Relaxed crystal structures

Re2O5(SO4)2 (Pbcm), relaxed in r2SCAN+rVV10:
{"group": "Pbcm", "cell": {"a": 7.062, "b": 7.145, "c": 16.889}, "sites": [["Re", "8e", 0.233, 0.1577, 0.1021], ["S", "4c", 0.643, 0.25, 0], ["S", "4d", 0.2626, 0.872, 0.25], ["O", "4c", 0.1916, 0.25, 0], ["O", "4d", 0.0608, 0.8776, 0.25], ["O", "4d", 0.3646, 0.7016, 0.25], ["O", "8e", 0.0049, 0.1152, 0.1239], ["O", "8e", 0.2322, 0.6094, 0.5361], ["O", "8e", 0.2755, 0.142, 0.6502], ["O", "8e", 0.3396, 0.5075, 0.6792], ["O", "8e", 0.4763, 0.6568, 0.0605]]}

Re2Sb4O13 (P21/c), relaxed in r2SCAN+rVV10:
{"group": "P2_1/c", "cell": {"a": 9.017, "b": 5.346, "c": 13.267, "beta": 107.48}, "sites": [["Sb", "4e", 0.1298, 0.2257, 0.9847], ["Sb", "4e", 0.8518, 0.118, 0.7504], ["Re", "4e", 0.4123, 0.745, 0.1029], ["O", "2c", 0, 0.5, 0], ["O", "4e", 0.0481, 0.3319, 0.8006], ["O", "4e", 0.9429, 0.0016, 0.9019], ["O", "4e", 0.3044, 0.7917, 0.9718], ["O", "4e", 0.3145, 0.5232, 0.154], ["O", "4e", 0.4028, 0.0219, 0.1679], ["O", "4e", 0.6014, 0.6631, 0.1124]]}

Bi4Re2O13 (P21), relaxed in r2SCAN+rVV10:
{"group": "P2_1", "cell": {"a": 8.837, "b": 5.53, "c": 12.637, "beta": 102.88}, "sites": [["Bi", "2a", 0.1424, 0.2246, 0.7251], ["Bi", "2a", 0.8814, 0.7568, 0.7551], ["Bi", "2a", 0.8565, 0.1401, 0.4785], ["Bi", "2a", 0.1491, 0.7989, 0.0061], ["Re", "2a", 0.448, 0.75, 0.8481], ["Re", "2a", 0.5804, 0.2422, 0.6527], ["O", "2a", 0.0581, 0.5845, 0.6912], ["O", "2a", 0.0946, 0.2633, 0.5353], ["O", "2a", 0.986, 0.534, 0.9199], ["O", "2a", 0.9186, 0.0669, 0.6538], ["O", "2a", 0.0476, -0.0081, 0.8622], ["O", "2a", 0.3785, 0.8568, 0.7173], ["O", "2a", 0.6739, 0.1422, 0.7812], ["O", "2a", 0.324, 0.5254, 0.8735], ["O", "2a", 0.691, 0.4688, 0.6139], ["O", "2a", 0.4312, 0.9853, 0.9343], ["O", "2a", 0.5755, 1.0079, 0.5621], ["O", "2a", 0.6374, 0.6468, 0.8644], ["O", "2a", 0.3991, 0.3577, 0.6579]]}

Pb5Re2O12 (P-1), relaxed in r2SCAN+rVV10:
{"group": "P-1", "cell": {"a": 8.232, "b": 9.181, "c": 9.214, "alpha": 89.74, "beta": 103.05, "gamma": 89.22}, "sites": [["Pb", "2i", -0.0681, 0.8655, 0.1122], ["Pb", "2i", 0.6068, 0.6229, 0.1411], ["Pb", "2i", 0.1542, 0.5043, 0.1785], ["Pb", "2i", 0.4389, 0.0007, 0.1753], ["Pb", "2i", 0.7818, 0.2473, 0.11], ["Re", "2i", 0.9468, 0.7867, 0.5012], ["Re", "2i", 0.5499, 0.2973, 0.4497], ["O", "2i", -0.0118, 0.6674, -0.018], ["O", "2i", 0.8253, 0.0624, -0.061], ["O", "2i", 0.5132, 0.8384, 0.0099], ["O", "2i", 0.6535, 0.4481, -0.037], ["O", "2i", 0.7484, 0.8284, 0.3992], ["O", "2i", 1.0743, 0.7643, 0.3752], ["O", "2i", 0.6921, 0.3816, 0.366], ["O", "2i", 0.361, 0.293, 0.3178], ["O", "2i", 0.0205, 0.9169, 0.6358], ["O", "2i", 0.9456, 0.623, 0.592], ["O", "2i", 0.5399, 0.3823, 0.6171], ["O", "2i", 0.6129, 0.12, 0.4854]]}

Bi4Re2O13 (Pc), relaxed in r2SCAN+rVV10:
{"group": "Pc", "cell": {"a": 9.256, "b": 5.277, "c": 13.654, "beta": 111.64}, "sites": [["Bi", "2a", 0.1424, 0.9545, 0.9751], ["Bi", "2a", 0.8835, 0.4926, 1.0005], ["Bi", "2a", 0.1646, 0.3911, 0.7411], ["Bi", "2a", 0.8428, 0.0869, 0.2257], ["Re", "2a", 0.4631, 0.4775, 0.0866], ["Re", "2a", 0.5685, 0.9693, 0.8694], ["O", "2a", 0.0878, 0.315, 0.0096], ["O", "2a", 0.0489, 0.126, 0.8035], ["O", "2a", 0.9651, 0.3637, 0.1766], ["O", "2a", 0.9187, 0.7752, 0.884], ["O", "2a", 0.0379, 0.7865, 0.0927], ["O", "2a", 0.3903, 0.569, 0.9557], ["O", "2a", 0.6768, 0.9651, 0.0038], ["O", "2a", 0.4293, 0.1574, 0.0941], ["O", "2a", 0.6617, 0.1803, 0.8161], ["O", "2a", 0.3676, 0.6594, 0.1499], ["O", "2a", 0.5744, 0.6768, 0.8153], ["O", "2a", 0.6616, 0.528, 0.1362], ["O", "2a", 0.3774, 0.0603, 0.8435]]}

Bi4Re2O13 (P21), relaxed in r2SCAN:
{"group": "P2_1", "cell": {"a": 8.916, "b": 5.662, "c": 12.825, "beta": 103.01}, "sites": [["Bi", "2a", 0.1448, 0.2246, 0.7215], ["Bi", "2a", 0.8877, 0.7599, 0.7549], ["Bi", "2a", 0.8601, 0.1323, 0.48], ["Bi", "2a", 0.1503, 0.8234, 0.0034], ["Re", "2a", 0.4429, 0.7455, 0.8455], ["Re", "2a", 0.5845, 0.2454, 0.6545], ["O", "2a", 0.0535, 0.5734, 0.6901], ["O", "2a", 0.0935, 0.2652, 0.5352], ["O", "2a", 0.9822, 0.5629, 0.9277], ["O", "2a", 0.9262, 0.0561, 0.6514], ["O", "2a", 0.0582, 0.9903, 0.8555], ["O", "2a", 0.3709, 0.8548, 0.7177], ["O", "2a", 0.6766, 0.1404, 0.78], ["O", "2a", 0.3207, 0.526, 0.8712], ["O", "2a", 0.6955, 0.4679, 0.6187], ["O", "2a", 0.4318, 0.9719, 0.9335], ["O", "2a", 0.5782, 0.0211, 0.563], ["O", "2a", 0.6294, 0.6425, 0.8584], ["O", "2a", 0.4038, 0.3556, 0.6588]]}

Bi4Re2O13 (P1), relaxed in r2SCAN+rVV10:
{"group": "P1", "cell": {"a": 5.628, "b": 5.624, "c": 10.583, "alpha": 93.89, "beta": 109.51, "gamma": 91.12}, "sites": [["Bi", "1a", 0.56, 0.007, 0.133], ["Bi", "1a", 0.0595, 0.5086, 0.1335], ["Bi", "1a", 0.9083, 0.9783, 0.8789], ["Bi", "1a", 0.4061, 0.479, 0.8784], ["Re", "1a", 0.1861, 0.0373, 0.3299], ["Re", "1a", 0.8143, 0.5201, 0.617], ["O", "1a", 0.2253, 0.2327, -0.0127], ["O", "1a", 0.7232, 0.2424, -0.016], ["O", "1a", 0.2178, 0.7335, -0.013], ["O", "1a", 0.7162, 0.7389, -0.0091], ["O", "1a", 0.3591, 0.2456, 0.2601], ["O", "1a", 0.9287, 0.2458, 0.2704], ["O", "1a", 0.9299, 0.8052, 0.2746], ["O", "1a", 0.3685, 0.8105, 0.2713], ["O", "1a", 0.3083, 0.0776, 0.501], ["O", "1a", 0.7221, 0.5086, 0.4472], ["O", "1a", 0.0638, 0.7301, 0.6893], ["O", "1a", 0.577, 0.6105, 0.679], ["O", "1a", 0.9262, 0.2504, 0.6809]]}

Bi4Re2O13 (P-1), relaxed in r2SCAN+rVV10:
{"group": "P-1", "cell": {"a": 13.318, "b": 5.609, "c": 8.756, "alpha": 108.9, "beta": 86.31, "gamma": 72.58}, "sites": [["Bi", "2i", 0.6518, 0.3233, 0.2245], ["Bi", "2i", 0.878, 0.6393, 0.1726], ["Bi", "2i", 0.1172, 0.9973, 0.101], ["Bi", "2i", 0.4117, 0.3326, 0.0714], ["Re", "2i", 0.8792, 0.3031, 0.5404], ["Re", "2i", 0.3735, 0.9529, 0.4125], ["O", "2i", -0.0045, 0.2433, -0.0078], ["O", "2i", 0.2132, 0.0827, 0.9319], ["O", "2i", 0.2236, 0.6013, 0.9253], ["O", "2i", 0.43, 0.9144, 0.9262], ["O", "2i", 0.4587, 0.4062, 0.8642], ["O", "2i", 0.7449, 0.4577, 0.5565], ["O", "2i", -0.0606, 0.3423, 0.3727], ["O", "2i", 0.9009, 0.9657, 0.4995], ["O", "2i", 0.9116, 0.4506, 0.7297], ["O", "2i", 0.2945, -0.0709, 0.2607], ["O", "2i", 0.4602, 1.1106, 0.3806], ["O", "2i", 0.4376, 0.6336, 0.4076], ["O", "2i", 0.2942, 1.136, 0.608]]}

Bi4Re2O13 (P21), relaxed in vdW-DF-cx:
{"group": "P2_1", "cell": {"a": 8.868, "b": 5.658, "c": 12.115, "beta": 100.41}, "sites": [["Bi", "2a", 0.1184, 0, 0.2453], ["Bi", "2a", 0.1309, 0.4234, 0.5191], ["Bi", "2a", 0.1387, 0.9856, 0.754], ["Bi", "2a", 0.1457, 0.3864, 0.0205], ["Re", "2a", 0.4276, 0.5259, 0.8463], ["Re", "2a", 0.4301, 0.546, 0.3541], ["O", "2a", 0.0063, 0.6683, 0.6164], ["O", "2a", 0.0039, 0.1657, 0.6083], ["O", "2a", 0.065, 0.3624, 0.1932], ["O", "2a", 0.0834, 0.0209, 0.0386], ["O", "2a", 0.0969, 0.329, 0.827], ["O", "2a", 0.3232, 0.7232, 0.9141], ["O", "2a", 0.3462, 0.534, 0.704], ["O", "2a", 0.3696, 0.0554, 0.6274], ["O", "2a", 0.3568, 0.2666, 0.3751], ["O", "2a", 0.3593, 0.7338, 0.4461], ["O", "2a", 0.3518, 0.6448, 0.2199], ["O", "2a", 0.384, 0.1245, 0.1406], ["O", "2a", 0.4114, 0.2468, 0.903]]}
